Relaxed structures from a DFT study of the gas-phase ligand exchange Rh(CH2CHCH2)3 + BCl3 → Rh(CH2CHCH2)2Cl + BCl2CH2CHCH2

They can include metastable forms and fragments. Learned potentials proposed many of the starting structures.

A free molecule (1 B, 3 C, 2 Cl and 5 H atoms, singlet), relaxed in ωB97X-D3(BJ):
11
pbc="F F F"
C 1.77 -0.203 -0.765
H 2.368 -0.848 -1.415
H 2.136 0.817 -0.599
C 0.644 -0.639 -0.199
H 0.31 -1.665 -0.395
C -0.241 0.188 0.693
H -0.352 -0.306 1.68
H 0.216 1.167 0.913
B -1.71 0.411 0.198
Cl -2.442 -0.58 -1.043
Cl -2.699 1.658 0.932

An intermediate (1 B, 9 C, 3 Cl, 15 H and 1 Rh atoms, singlet), relaxed in ωB97X-D3(BJ):
29
pbc="F F F"
Rh 0.324 -0.036 -0.456
C 0.73 1.001 1.596
H 1.429 0.365 2.143
H 1.107 1.975 1.279
C -0.615 0.746 1.65
H -1.314 1.511 1.299
C -1.254 -0.395 2.375
H -1.777 0.023 3.253
H -0.493 -1.102 2.743
C 1.016 -1.204 -2.088
H 0.403 -2.11 -2.083
H 1.13 -0.734 -3.07
C 2.08 -1.069 -1.15
H 2.924 -0.408 -1.373
C 1.872 -1.496 0.168
H 2.603 -1.221 0.932
H 1.253 -2.37 0.385
C -1.19 0.941 -1.777
H -2.226 0.902 -1.433
H -0.969 0.46 -2.731
C -0.318 1.874 -1.218
H -0.689 2.548 -0.44
C 1.095 1.695 -1.379
H 1.476 1.405 -2.363
H 1.767 2.353 -0.819
Cl -3.636 -0.033 0.806
B -2.344 -1.166 1.491
Cl -1.306 -1.833 -0.046
Cl -3.078 -2.622 2.305
